Relaxed surfaces of Fe2O3 (R-3c)

Miller indices refer to the conventional cell with roughly a = 5.0 Å, c = 13.8 Å. A slab's termination, or an adsorbate's site, needn't be the most stable one. Unless it was free, the lattice is the bulk crystal's, which may come from another functional.

A (01-12) slab with H added as an adsorbate (8 Fe, 1 H and 12 O atoms, net moment 1 μB), relaxed in RPBE with the first 10 atoms held:
21
Lattice="5.0672 0 0 0 5.5193 0 0 0 20.1693" pbc="T T F"
O 1.716 0.791 5.817
O 0.818 3.55 5.816
Fe 0.293 1.832 6.319
Fe 2.241 4.591 6.32
O 4.108 0.365 6.883
O 3.493 3.125 6.884
Fe 2.741 1.583 7.722
Fe 4.86 4.342 7.722
O 0.908 2.149 8.193
O 1.626 4.908 8.193
O 3.444 1.427 9.472
O 4.215 4.176 9.591
Fe 0.175 2.103 9.929
Fe 2.349 4.863 9.935
O 1.015 0.612 10.808
O 1.587 3.343 10.847
Fe 2.89 1.912 11.339
Fe 4.849 4.732 11.404
O 3.489 0.306 11.958
O 4.179 3.118 12.411
H 4.844 2.554 12.839

A (01-12) slab (8 Fe and 12 O atoms), relaxed in RPBE with the first 10 atoms held:
20
Lattice="5.0672 0 0 0 5.5193 0 0 0 20.1693" pbc="T T F"
O 1.716 0.791 5.817
O 0.818 3.55 5.816
Fe 0.293 1.832 6.319
Fe 2.241 4.591 6.32
O 4.108 0.365 6.883
O 3.493 3.125 6.884
Fe 2.741 1.583 7.722
Fe 4.86 4.342 7.722
O 0.908 2.149 8.193
O 1.626 4.908 8.193
O 3.44 1.482 9.477
O 4.158 4.24 9.477
Fe 0.206 2.045 9.946
Fe 2.324 4.804 9.947
O 0.957 0.503 10.787
O 1.57 3.263 10.788
Fe 2.824 1.797 11.351
Fe 4.772 4.556 11.351
O 3.349 0.078 11.853
O 4.244 2.839 11.857
